Relaxed structures: P-6m2 GaSe(0001) on Fm-3m CaF2(111)

1 cell of GaSe(0001) on 1 of CaF2(111), with [11-20] along [10-1]; the film is strained by +2.1% and +2.1% in the plane and −1.2% along its normal. The learned potential PET-MAD placed the film on the substrate, for up to three pairs of terminations. DFT then relaxed up to 6 Å on each side of the interface, with the rest of the substrate held and the rest of the film rigid, and the same atoms of each slab alone.

The interface (6 Ca, 12 F, 8 Ga and 8 Se atoms), relaxed in r2SCAN+rVV10:
34
Lattice="3.8374 0 0 -1.9187 3.3233 0 0 0 61.44" pbc="T T F"
F 0.004 0.002 6.607
Ca 1.921 1.106 7.416
F 0.004 2.216 8.206
F 1.919 1.107 9.748
Ca -0.004 2.215 10.532
F 1.919 3.322 11.321
F 0 2.216 12.892
Ca 0 0 13.675
F 1.919 1.108 14.459
F 0 0 16.025
Ca 1.919 1.108 16.808
F 0 2.216 17.592
F 1.918 1.105 19.154
Ca -0.001 2.212 19.937
F 1.918 3.319 20.719
F -0.001 2.209 22.267
Ca 1.917 3.316 23.052
F 1.917 1.099 23.84
Se 1.913 3.293 26.388
Ga -0.006 2.184 27.493
Ga -0.006 2.184 29.927
Se 1.913 3.291 31.047
Se 1.899 1.071 34.282
Ga 1.899 3.288 35.409
Ga 1.901 3.295 37.845
Se 1.901 1.08 38.97
Se 1.911 3.285 42.203
Ga -0.007 2.178 43.328
Ga -0.006 2.183 45.763
Se 1.913 3.291 46.888
Se 1.899 1.071 50.123
Ga 1.9 3.287 51.251
Ga 1.896 3.289 53.695
Se 1.897 1.074 54.824

The strained slab of P-6m2 GaSe(0001) alone (8 Ga and 8 Se atoms), relaxed in r2SCAN+rVV10:
16
Lattice="3.8374 0 0 -1.9187 3.3233 0 0 0 43.2" pbc="T T F"
Se 1.913 3.281 7.362
Ga -0.007 2.173 8.49
Ga -0.004 2.17 10.934
Se 1.915 3.278 12.061
Se 1.9 1.058 15.296
Ga 1.9 3.274 16.422
Ga 1.903 3.281 18.858
Se 1.903 1.066 19.984
Se 1.913 3.272 23.217
Ga -0.006 2.164 24.341
Ga -0.004 2.17 26.776
Se 1.915 3.278 27.901
Se 1.9 1.058 31.136
Ga 1.901 3.273 32.264
Ga 1.898 3.276 34.709
Se 1.899 1.061 35.838

The strained slab of P-6m2 GaSe(0001) alone (8 Ga and 8 Se atoms), relaxed in r2SCAN+rVV10:
16
Lattice="3.8374 0 0 -1.9187 3.3233 0 0 0 43.2" pbc="T T F"
Se 0.02 0.026 7.363
Ga 0.019 2.241 8.492
Ga 0.021 2.238 10.935
Se 0.02 0.024 12.064
Se 0.03 2.229 15.297
Ga 1.949 1.122 16.422
Ga 1.95 1.127 18.856
Se 0.032 2.236 19.981
Se 0.017 0.016 23.216
Ga 0.018 2.232 24.343
Ga 0.02 2.239 26.779
Se 0.02 0.024 27.904
Se 0.03 2.229 31.137
Ga 1.95 1.121 32.264
Ga 1.946 1.124 34.708
Se 0.029 2.232 35.837
